Relaxed structures: Mo(110) on ScPO4(100) (zircon structure)

The metal film is strained to fit the substrate, and the learned potential PET-MAD placed it. DFT then relaxed the substrate's upper half and the film's two nearest planes, with the rest of the film rigid.

The substrate's slab alone (48 O, 12 P and 12 Sc atoms), relaxed in r2SCAN+rVV10:
72
Lattice="0 6.565 0 -11.5794 0 0 0 0 28.6337" pbc="T T F"
O -7.631 0.001 5.501
O -1.841 0.001 5.501
O -8.291 3.282 5.5
O -2.501 3.282 5.5
P -8.678 0 6.591
P -2.889 0 6.591
O -9.701 1.169 6.576
O -3.911 1.169 6.576
O -6.219 2.115 6.573
O -0.43 2.115 6.573
P -7.244 3.283 6.59
P -1.454 3.283 6.59
O -6.22 4.452 6.573
O -0.43 4.452 6.573
O -9.703 5.397 6.571
O -3.914 5.397 6.571
Sc -5.882 0 6.744
Sc -0.093 0 6.744
Sc -10.039 3.284 6.745
Sc -4.249 3.284 6.745
O -8.148 3.284 7.872
O -2.358 3.284 7.872
O -7.774 6.563 7.872
O -1.984 6.563 7.872
O -10.6 3.283 8.785
O -4.81 3.283 8.785
O -11.113 6.564 8.785
O -5.323 6.564 8.785
P -10.132 0 9.972
Sc -7.237 0 9.972
P -4.342 0 9.972
Sc -1.447 0 9.972
O -9.157 1.187 9.972
O -3.367 1.187 9.972
O -6.765 2.095 9.972
O -0.975 2.095 9.972
Sc -8.685 3.283 9.972
P -5.79 3.283 9.972
Sc -2.895 3.283 9.972
P 0 3.283 9.972
O -6.765 4.47 9.972
O -0.975 4.47 9.972
O -9.157 5.378 9.972
O -3.367 5.378 9.972
O -11.113 0 11.158
O -5.323 0 11.158
O -10.598 3.283 11.157
O -4.809 3.283 11.157
O -8.148 3.284 12.069
O -2.358 3.284 12.069
O -7.774 6.562 12.068
O -1.984 6.562 12.068
Sc -10.037 3.283 13.199
Sc -4.247 3.283 13.199
Sc -5.881 6.564 13.2
Sc -0.092 6.564 13.2
O -9.7 1.169 13.364
O -3.91 1.169 13.364
O -6.219 2.113 13.368
O -0.429 2.113 13.368
P -7.242 3.282 13.351
P -1.452 3.282 13.351
O -6.219 4.45 13.369
O -0.429 4.45 13.369
O -9.703 5.397 13.369
O -3.914 5.397 13.369
P -8.678 6.564 13.35
P -2.888 6.564 13.35
O -8.289 3.28 14.441
O -2.499 3.28 14.441
O -7.63 6.564 14.44
O -1.841 6.564 14.44

The strained film alone (44 Mo atoms), relaxed in r2SCAN+rVV10:
44
Lattice="0 6.565 0 -11.5794 0 0 0 0 28.6337" pbc="T T F"
Mo -2.584 0.591 16.683
Mo -5.742 1.188 16.683
Mo -8.9 1.785 16.683
Mo -0.479 2.382 16.683
Mo -3.637 2.979 16.683
Mo -6.795 3.575 16.683
Mo -9.953 4.172 16.683
Mo -1.532 4.769 16.683
Mo -4.69 5.366 16.683
Mo -7.848 5.963 16.683
Mo -11.006 6.559 16.683
Mo -1.007 0.295 18.846
Mo -4.165 0.891 18.846
Mo -7.323 1.488 18.846
Mo -10.481 2.085 18.846
Mo -2.06 2.682 18.846
Mo -5.218 3.279 18.846
Mo -8.376 3.875 18.846
Mo -11.534 4.472 18.846
Mo -3.113 5.069 18.846
Mo -6.271 5.666 18.846
Mo -9.429 6.263 18.846
Mo -2.585 0.594 21.095
Mo -5.743 1.191 21.095
Mo -8.902 1.788 21.095
Mo -0.48 2.384 21.095
Mo -3.638 2.981 21.095
Mo -6.796 3.578 21.095
Mo -9.954 4.175 21.095
Mo -1.533 4.772 21.095
Mo -4.691 5.368 21.095
Mo -7.849 5.965 21.095
Mo -11.007 6.562 21.095
Mo -1.006 0.295 23.318
Mo -4.164 0.892 23.318
Mo -7.322 1.489 23.318
Mo -10.48 2.086 23.318
Mo -2.059 2.683 23.318
Mo -5.217 3.28 23.318
Mo -8.375 3.876 23.318
Mo -11.533 4.473 23.318
Mo -3.112 5.07 23.318
Mo -6.27 5.667 23.318
Mo -9.428 6.264 23.318
